Relaxed structures from a DFT study of a Si dangling bond (backed by three N) near the interface of Si3N4 on the polar faces of GaN

They can include metastable forms and reference structures, such as a clean host or a free molecule. Learned potentials proposed many of the starting structures, and made any amorphous part.

A periodic cell (Ga150H41N292Si100, net moment 1 μB), relaxed in HSE06:
583
Lattice="11.0371 11.4701 0 -11.9201 11.4701 0 -0.2932 -0.2245 23.9293" pbc="T T T"
H -4.232 10.299 0.024
H 7.245 10.302 0.022
N -1.758 12.702 0.445
N 9.72 12.702 0.444
N 0.029 6.63 0.539
N -0.41 18.1 0.538
N -2.295 4.406 0.683
N -2.734 15.876 0.682
N 0.761 3.566 0.834
N 2.166 8.858 0.837
N -0.94 9.637 0.791
N -7.174 11.087 0.776
N 4.305 11.089 0.775
N -4.926 13.437 0.815
N 6.554 13.436 0.817
N -8.084 14.182 0.838
N 3.399 14.185 0.837
N 0.323 15.037 0.834
N -5.789 16.459 0.756
N 5.691 16.451 0.761
N 1.726 20.328 0.839
N -1.381 21.107 0.79
N 3.052 5.777 0.884
N -3.173 7.358 0.929
N -6.212 8.079 0.901
N 5.266 8.079 0.892
N -10.234 11.902 0.862
N 1.245 11.903 0.861
N 2.616 17.247 0.885
N -3.612 18.829 0.928
N -4.061 10.403 1.011
N 7.418 10.403 1.01
Ga -2.247 10.973 1.321
Ga 9.231 10.972 1.319
Ga -3.181 13.971 1.252
Ga 8.299 13.97 1.253
Ga 0.403 1.681 1.361
Ga -0.527 4.875 1.414
Ga 4.751 6.264 1.409
Ga 1.778 7.031 1.368
Ga -1.344 7.841 1.352
Ga 0.841 10.183 1.395
Ga -5.39 11.741 1.45
Ga -0.038 13.153 1.361
Ga -6.231 14.644 1.404
Ga 5.251 14.644 1.409
Ga -0.967 16.346 1.414
Ga 4.313 17.732 1.418
Ga 1.34 18.5 1.368
Ga -1.784 19.311 1.351
Ga 0.399 21.653 1.396
Ga 2.581 4.083 1.466
Ga -3.632 5.562 1.457
Ga -7.561 9.338 1.496
Ga 3.918 9.338 1.491
Ga 6.089 11.741 1.45
Ga -8.544 12.37 1.456
Ga 2.935 12.372 1.453
Ga 2.143 15.553 1.467
Ga -4.073 17.034 1.452
Ga -4.478 8.615 1.564
Ga 6.999 8.614 1.56
N 0.354 1.743 3.339
N -0.512 4.833 3.336
N -1.373 7.847 3.314
N -2.259 10.939 3.3
N 9.22 10.938 3.3
N -0.087 13.214 3.339
N -3.122 13.976 3.27
N 8.357 13.976 3.271
N -0.953 16.303 3.336
N -1.814 19.317 3.314
N 2.568 4 3.409
N -3.603 5.55 3.379
N 4.815 6.318 3.382
N 1.69 7.091 3.354
N -7.569 9.364 3.415
N 3.91 9.364 3.411
N 0.814 10.123 3.367
N -5.387 11.666 3.403
N 6.091 11.665 3.403
N -8.444 12.417 3.407
N 3.035 12.418 3.405
N -6.268 14.732 3.367
N 5.212 14.732 3.37
N 2.128 15.471 3.409
N -4.045 17.02 3.375
N 4.375 17.787 3.388
N 1.249 18.56 3.354
N 0.372 21.593 3.368
N -4.476 8.613 3.467
N 7.003 8.613 3.464
Ga 0.801 3.51 3.998
Ga -2.267 4.268 3.982
Ga 3.024 5.807 3.978
Ga -0.053 6.601 4.018
Ga -3.127 7.334 4.019
Ga 2.122 8.862 4.022
Ga -0.949 9.647 3.979
Ga -4.023 10.428 4.01
Ga 7.456 10.427 4.008
Ga -10.238 11.922 3.986
Ga 1.241 11.923 3.985
Ga -1.829 12.708 3.993
Ga 9.65 12.707 3.993
Ga -4.908 13.467 3.955
Ga 6.571 13.466 3.956
Ga -8.019 14.204 4.028
Ga 3.46 14.204 4.029
Ga 0.361 14.981 3.998
Ga -2.709 15.739 3.98
Ga -5.818 16.501 4.017
Ga 5.662 16.5 4.022
Ga 2.583 17.276 3.98
Ga -0.494 18.071 4.017
Ga -3.569 18.804 4.016
Ga 1.68 20.331 4.024
Ga -1.391 21.117 3.978
Ga -6.249 8.083 4.06
Ga 5.229 8.083 4.057
Ga -7.134 11.157 4.059
Ga 4.344 11.157 4.056
N -2.264 4.274 5.934
N 3.022 5.804 5.945
N -0.951 9.646 5.938
N -4.913 13.457 5.929
N 6.566 13.456 5.93
N -2.705 15.745 5.932
N 2.581 17.274 5.947
N -1.393 21.116 5.938
N -1.386 1.222 5.957
N 0.808 3.51 5.954
N -0.067 6.582 5.964
N -3.135 7.343 5.96
N -6.252 8.094 5.994
N 5.227 8.095 5.991
N -9.348 8.874 5.972
N 2.131 8.874 5.971
N -4.024 10.413 5.961
N 7.454 10.413 5.96
N -7.135 11.158 6.001
N 4.343 11.158 6
N -10.232 11.927 5.96
N 1.246 11.927 5.96
N -1.828 12.693 5.957
N -8.018 14.212 5.978
N 3.461 14.212 5.979
N 0.367 14.981 5.954
N -5.805 16.502 5.96
N 5.674 16.502 5.963
N -0.508 18.052 5.964
N -3.577 18.813 5.958
Ga 0.38 1.731 6.622
Ga -2.716 2.492 6.585
Ga 2.577 4.024 6.598
Ga -0.499 4.788 6.592
Ga -3.594 5.552 6.566
Ga 4.784 6.298 6.598
Ga 1.713 7.084 6.593
Ga -1.376 7.876 6.603
Ga -4.474 8.624 6.579
Ga 7.004 8.623 6.577
Ga -7.584 9.37 6.614
Ga 3.895 9.37 6.612
Ga -10.67 10.15 6.619
Ga 0.809 10.15 6.619
Ga -2.263 10.911 6.611
Ga 9.215 10.91 6.611
Ga -5.36 11.679 6.599
Ga 6.118 11.678 6.598
Ga -8.474 12.435 6.621
Ga 3.005 12.434 6.621
Ga -0.062 13.201 6.622
Ga -3.158 13.963 6.584
Ga -6.246 14.713 6.59
Ga 5.232 14.712 6.591
Ga 2.135 15.493 6.598
Ga -0.941 16.258 6.591
Ga -4.036 17.022 6.564
Ga 4.342 17.768 6.6
Ga 1.271 18.554 6.594
Ga -1.818 19.346 6.602
N -2.72 2.496 8.538
N -0.487 4.79 8.544
N -3.599 5.564 8.503
N -6.691 6.287 8.547
N 4.788 6.287 8.546
N 1.717 7.087 8.536
N -4.482 8.626 8.523
N 6.996 8.626 8.522
N -3.162 13.967 8.538
N -6.253 14.706 8.542
N 5.226 14.706 8.543
N -0.929 16.26 8.543
N -4.041 17.034 8.501
N 1.275 18.557 8.536
N 0.388 1.727 8.595
N 2.577 4.018 8.557
N -1.37 7.903 8.552
N -7.586 9.355 8.553
N 3.892 9.355 8.552
N -10.663 10.147 8.591
N 0.816 10.146 8.59
N -2.265 10.908 8.572
N 9.214 10.908 8.572
N -5.372 11.664 8.561
N 6.107 11.664 8.561
N -8.474 12.435 8.577
N 3.005 12.435 8.577
N -0.053 13.197 8.595
N 2.136 15.488 8.557
N -1.812 19.373 8.552
Ga -2.274 4.299 9.129
Ga -0.054 6.6 9.14
Ga -3.145 7.353 9.123
Ga -6.245 8.08 9.142
Ga 5.234 8.08 9.141
Ga -2.715 15.77 9.128
Ga -0.496 18.07 9.139
Ga -3.587 18.823 9.122
Ga -1.393 1.227 9.193
Ga 0.834 3.514 9.239
Ga -5.351 5.015 9.158
Ga 3.013 5.799 9.2
Ga -9.345 8.858 9.221
Ga 2.133 8.858 9.221
Ga -4.036 10.396 9.19
Ga 7.442 10.396 9.189
Ga -7.159 11.14 9.177
Ga 4.319 11.139 9.177
Ga -1.834 12.697 9.193
Ga -4.928 13.449 9.188
Ga 6.551 13.448 9.188
Ga -8.023 14.22 9.215
Ga 3.456 14.219 9.214
Ga 0.392 14.984 9.239
Ga -5.792 16.486 9.157
Ga 2.572 17.269 9.2
Ga -0.933 9.678 9.284
Ga -10.214 11.911 9.28
Ga 1.265 11.911 9.279
Ga -1.375 21.148 9.283
N -3.134 7.374 11.038
N -3.576 18.844 11.037
N -1.415 1.241 11.134
N -2.279 4.337 11.054
N -5.336 4.98 11.109
N 3.006 5.801 11.146
N -0.059 6.632 11.06
N -6.232 8.042 11.079
N 5.246 8.042 11.079
N -7.198 11.088 11.114
N 4.281 11.088 11.113
N -1.857 12.711 11.133
N -2.721 15.807 11.053
N -5.778 16.451 11.109
N 2.564 17.271 11.146
N -0.501 18.102 11.059
N 0.83 3.527 11.236
N -9.333 8.83 11.179
N 2.145 8.83 11.179
N -4.049 10.391 11.16
N 7.429 10.391 11.16
N -4.927 13.43 11.156
N 6.552 13.429 11.156
N -8.023 14.225 11.17
N 3.455 14.225 11.17
N 0.388 14.997 11.235
N -0.925 9.739 11.318
N -10.203 11.894 11.26
N 1.276 11.894 11.259
N -1.367 21.209 11.318
Ga -2.704 2.562 11.698
Ga -0.517 4.865 11.653
Ga -3.606 5.619 11.716
Ga -6.68 6.246 11.707
Ga 4.799 6.247 11.708
Ga -1.388 7.893 11.734
Ga -4.48 8.582 11.706
Ga 6.998 8.582 11.706
Ga -7.548 9.277 11.747
Ga 3.931 9.276 11.748
Ga -5.443 11.626 11.718
Ga 6.035 11.625 11.718
Ga -3.146 14.032 11.697
Ga -0.959 16.335 11.652
Ga -4.048 17.089 11.716
Ga -1.83 19.363 11.733
Ga 0.354 1.711 11.844
Ga 1.674 7.05 11.818
Ga -0.088 13.18 11.844
Ga -6.254 14.684 11.774
Ga 5.225 14.684 11.774
Ga 1.233 18.52 11.817
Ga 2.606 4.051 11.923
Ga -2.35 10.999 11.862
Ga 9.128 10.999 11.862
Ga -8.43 12.429 11.859
Ga 3.048 12.429 11.859
Ga 2.164 15.521 11.922
Ga -10.55 10.102 12.006
Ga 0.929 10.102 12.006
H 0.214 1.52 13.388
H -8.178 12.58 13.443
H 3.3 12.579 13.443
H -0.228 12.988 13.387
N -2.972 14.416 13.55
N -2.531 2.946 13.55
N -0.681 5.193 13.587
N -3.393 5.767 13.632
N -6.462 6.088 13.604
N 5.017 6.088 13.604
N -1.485 7.809 13.631
N -4.497 8.268 13.596
N 6.981 8.269 13.596
N -5.811 11.479 13.553
N 5.667 11.479 13.553
N -1.122 16.663 13.586
N -3.834 17.237 13.631
N -1.928 19.279 13.63
N 1.397 7.126 13.741
N -7.422 8.669 13.742
N 4.056 8.669 13.743
N 0.955 18.598 13.739
N 2.95 4.273 13.802
N 2.508 15.742 13.8
N -2.893 11.466 13.939
N 8.585 11.466 13.939
N -6.344 14.594 13.874
N 5.135 14.594 13.873
H -0.015 4.53 14.009
N -9.913 9.81 13.96
N 1.566 9.809 13.961
H -0.456 16.001 14.008
Si -2.322 4.567 14.078
H -7.215 9.602 14.126
H 4.264 9.602 14.127
H -5.374 14.848 14.092
H 6.104 14.847 14.091
Si -2.763 16.037 14.078
Si -3.08 7.407 14.151
Si -5.985 7.597 14.194
Si 5.493 7.597 14.195
Si -3.522 18.877 14.151
Si -0.221 6.83 14.265
Si -0.663 18.3 14.264
Si -7.368 16.108 14.362
Si 4.111 16.107 14.36
H 0.458 2.654 14.465
Si 2.381 8.332 14.483
H -2.155 10.971 14.488
H 9.324 10.972 14.487
H 0.015 14.121 14.463
Si 1.939 19.803 14.481
Si -4.517 11.178 14.623
Si 6.962 11.178 14.624
Si -6.31 12.804 14.586
Si 5.168 12.803 14.586
Si -3.077 13.183 14.714
Si 8.401 13.183 14.714
N 0.558 3.396 15.16
N 0.116 14.864 15.157
Si 2.179 3.908 15.275
Si -10.579 10.593 15.255
Si 0.9 10.592 15.256
N -4.656 12.842 15.288
N 6.822 12.842 15.288
Si 1.737 15.377 15.272
N -10.393 12.27 15.51
N 1.085 12.268 15.511
N -2.269 4.32 15.744
N -0.802 10.643 15.679
N -2.71 15.789 15.743
N -1.243 22.114 15.678
N -8.551 14.209 15.85
N 2.927 14.208 15.848
N -1.371 1.833 15.908
N -5.786 7.642 15.905
N 5.692 7.642 15.906
N -3.012 7.849 15.858
N -4.889 10.17 15.926
N 6.589 10.17 15.927
N -7.259 11.934 15.904
N 4.22 11.933 15.905
N -1.813 13.303 15.908
N -3.454 19.32 15.857
N -0.391 6.779 16.015
N -0.833 18.25 16.013
N -7.218 16.298 16.093
N 4.26 16.296 16.091
Si -0.86 3.457 16.173
N -8.674 8.037 16.17
N 2.806 8.035 16.173
Si -1.301 14.926 16.171
Si -0.094 0.801 16.282
Si -0.535 12.27 16.283
Si -8.895 12.646 16.28
Si 2.584 12.645 16.28
H -2.431 5.106 16.357
N 1.951 5.249 16.41
Si -4.442 8.583 16.437
Si 7.036 8.583 16.438
H -2.872 16.575 16.357
N 1.507 16.72 16.404
Si -1.674 7.576 16.898
Si -7.102 7.924 16.9
Si 4.378 7.924 16.903
N -10.189 10.022 16.895
N 1.289 10.021 16.895
Si -6.205 10.862 16.917
Si 5.274 10.862 16.918
Si -2.115 19.047 16.897
Si -7.386 14.807 16.985
Si 4.091 14.806 16.985
H -5.507 13.514 17.065
H 5.97 13.515 17.066
Si 3.446 5.39 17.21
Si 0.492 5.746 17.156
Si 3.002 16.859 17.205
Si 0.05 17.216 17.154
Si -0.362 10.193 17.298
Si -0.803 21.664 17.298
N -7.233 9.573 17.521
N 4.246 9.574 17.523
N -0.41 4.21 17.614
Si -8.966 9.159 17.597
Si 2.513 9.159 17.598
N -0.851 15.679 17.612
N -6.233 13.819 17.718
N 5.244 13.819 17.719
H -4.667 6.047 17.844
H -5.11 17.517 17.845
N -1.176 8.909 17.936
N -9.33 12.824 17.925
N 2.15 12.823 17.926
N -1.617 20.379 17.935
N -0.141 0.31 18.003
N -0.583 11.779 18.003
N -2.077 6.427 18.091
N 4.066 6.695 18.107
N -2.519 17.897 18.09
N 3.621 18.165 18.101
N 3.505 4 18.209
N -4.395 8.765 18.151
N 7.082 8.764 18.152
N -5.077 11.585 18.174
N 6.403 11.586 18.174
N 3.057 15.469 18.205
H -9.877 12.084 18.336
H 1.604 12.082 18.337
N 0.603 6.744 18.588
N 0.162 18.213 18.586
H -3.177 13.609 18.678
H 8.301 13.61 18.677
Si -3.547 5.988 18.799
Si -3.989 17.459 18.798
Si -4.111 10.357 18.877
Si 7.368 10.357 18.876
Si -9.24 14.194 18.941
Si 2.236 14.194 18.94
Si -1.855 15.357 19.049
N -1.825 2.205 19.119
Si -1.415 3.887 19.051
N -2.266 13.675 19.12
Si -6.022 12.743 19.151
Si 5.46 12.744 19.152
N -3.12 4.424 19.341
N -9.367 8.842 19.331
N 2.112 8.842 19.333
N -3.562 15.893 19.336
Si -1.111 0.681 19.419
Si -0.91 6.509 19.376
Si -1.552 12.151 19.42
Si -1.351 17.98 19.375
N -2.5 10.669 19.496
N 8.979 10.669 19.494
Si -1.37 9.293 19.636
Si -1.811 20.763 19.635
Si -4.975 8.121 19.716
Si 6.504 8.121 19.718
Si 4.277 6.278 19.832
Si 3.836 17.743 19.821
Si 1.603 7.263 19.936
Si 1.163 18.731 19.934
N 1.311 3.028 19.971
N -6.94 11.395 19.954
N 4.539 11.398 19.953
N 0.865 14.497 19.969
N -0.544 4.974 20.076
N -8.092 13.751 20.114
N 3.382 13.755 20.118
N -0.986 16.444 20.075
N -3.979 6.856 20.248
N -6.492 16.378 20.205
N 4.987 16.369 20.177
N -4.419 18.327 20.247
N 2.564 5.859 20.272
N -1.582 7.771 20.317
N -6.581 7.921 20.267
N 4.898 7.924 20.273
N -4.836 9.749 20.315
N 6.643 9.75 20.316
N 2.124 17.328 20.268
N -2.023 19.24 20.317
Si -4.366 4.042 20.438
N -5.52 13.946 20.36
N 5.96 13.946 20.363
Si -4.802 15.508 20.438
N -9.779 11.785 20.503
N 1.701 11.786 20.504
Si 1.129 4.655 20.613
N -0.024 9.886 20.583
Si -9.758 10.059 20.572
Si 1.722 10.06 20.573
Si 0.687 16.125 20.612
N -0.466 21.357 20.582
Si -6.694 9.734 20.799
Si 4.786 9.738 20.801
Si -8.145 12.192 20.8
Si 3.335 12.195 20.8
Si -7.021 14.826 20.761
Si 4.458 14.829 20.757
N -0.486 0.932 21.136
Si 1.133 1.597 21.052
H -0.381 10.699 21.099
N -0.926 12.401 21.137
Si 0.693 13.068 21.053
H -0.823 22.169 21.099
Si -2.786 7.368 21.468
N 0.695 7.358 21.548
H 0.149 8.217 21.498
Si -3.227 18.838 21.469
N 0.256 18.828 21.546
H -0.291 19.687 21.495
N -8.336 9.882 21.666
N 3.144 9.886 21.666
Si -4.214 10.087 21.914
Si 7.266 10.088 21.913
N -4.114 4.298 22.175
N -3.546 11.743 22.154
N 7.932 11.745 22.151
N -4.546 15.759 22.17
N 0.774 4.825 22.322
N -3.278 8.737 22.322
N 8.203 8.739 22.32
N 0.335 16.296 22.321
N -1.933 6.022 22.36
N -5.946 10.142 22.399
N 5.534 10.146 22.399
N -7.405 15.085 22.417
N 4.078 15.098 22.414
N -2.372 17.492 22.36
Si -1.669 1.253 22.505
N 1.673 2.295 22.539
N -1.357 3.028 22.524
H -4.348 12.286 22.491
H 7.129 12.288 22.484
N -7.848 12.399 22.475
N 3.635 12.405 22.475
Si -2.109 12.722 22.506
N 1.238 13.769 22.537
N -1.791 14.497 22.526
H -5.989 6.113 22.563
Si -0.168 6.23 22.643
Si -0.607 17.701 22.642
Si -2.509 4.392 22.838
Si -2.943 15.861 22.837
Si -6.138 16.198 22.924
Si 5.346 16.187 22.94
Si 0.378 3.348 23.042
Si -7.424 10.821 22.955
Si 4.057 10.825 22.955
Si -8.499 13.864 23.048
Si 2.988 13.872 23.045
Si -0.058 14.819 23.042
H 1.927 8.635 23.747
H -1.303 9.396 23.702
H 1.487 20.106 23.748
H -1.743 20.867 23.701
H -3.516 7.293 23.85
H -6.465 7.908 23.813
H 5.016 7.904 23.803
H -3.958 18.76 23.848
